Relaxed crystal structures

ScNi3Be2 (P6/mmm), relaxed in r2SCAN:
{"group": "P6/mmm", "cell": {"a": 4.856, "c": 3.332}, "sites": [["Sc", "1a", 0, 0, 0], ["Ni", "3g", 0.5, 0, 0.5], ["Be", "2c", "1/3", "2/3", 0]]}

YNi3Cu2 (P6/mmm), relaxed in r2SCAN:
{"group": "P6/mmm", "cell": {"a": 4.907, "c": 3.926}, "sites": [["Y", "1a", 0, 0, 0], ["Ni", "3g", 0.5, 0, 0.5], ["Cu", "2c", "1/3", "2/3", 0]]}

LaNi3Cu2 (P6/mmm), relaxed in r2SCAN:
{"group": "P6/mmm", "cell": {"a": 5.046, "c": 3.931}, "sites": [["La", "1a", 0, 0, 0], ["Ni", "3g", 0.5, 0, 0.5], ["Cu", "2c", "1/3", "2/3", 0]]}

CeNi3Cu2 (P6/mmm), relaxed in r2SCAN:
{"group": "P6/mmm", "cell": {"a": 4.985, "c": 3.919}, "sites": [["Ce", "1a", 0, 0, 0], ["Ni", "3g", 0.5, 0, 0.5], ["Cu", "2c", "1/3", "2/3", 0]]}

CeCo3Ni2 (P6/mmm), relaxed in r2SCAN:
{"group": "P6/mmm", "cell": {"a": 4.805, "c": 4.102}, "sites": [["Ce", "1a", 0, 0, 0], ["Co", "3g", 0.5, 0, 0.5], ["Ni", "2c", "1/3", "2/3", 0]]}

YNi3Zn2 (P6/mmm), no spin, relaxed in r2SCAN:
{"group": "P6/mmm", "cell": {"a": 5.102, "c": 3.825}, "sites": [["Y", "1a", 0, 0, 0], ["Ni", "3g", 0.5, 0, 0.5], ["Zn", "2c", "1/3", "2/3", 0]]}

ScNi3B2 (P6/mmm), relaxed in r2SCAN:
{"group": "P6/mmm", "cell": {"a": 4.804, "c": 3.092}, "sites": [["Sc", "1a", 0, 0, 0], ["Ni", "3g", 0.5, 0, 0.5], ["B", "2c", "1/3", "2/3", 0]]}

LaNi3B2 (P6/mmm), no spin, relaxed in r2SCAN:
{"group": "P6/mmm", "cell": {"a": 5.156, "c": 3.058}, "sites": [["La", "1a", 0, 0, 0], ["Ni", "3g", 0.5, 0, 0.5], ["B", "2c", "1/3", "2/3", 0]]}

CeNi3B2 (P6/mmm), relaxed in r2SCAN:
{"group": "P6/mmm", "cell": {"a": 5.161, "c": 2.954}, "sites": [["Ce", "1a", 0, 0, 0], ["Ni", "3g", 0.5, 0, 0.5], ["B", "2c", "1/3", "2/3", 0]]}
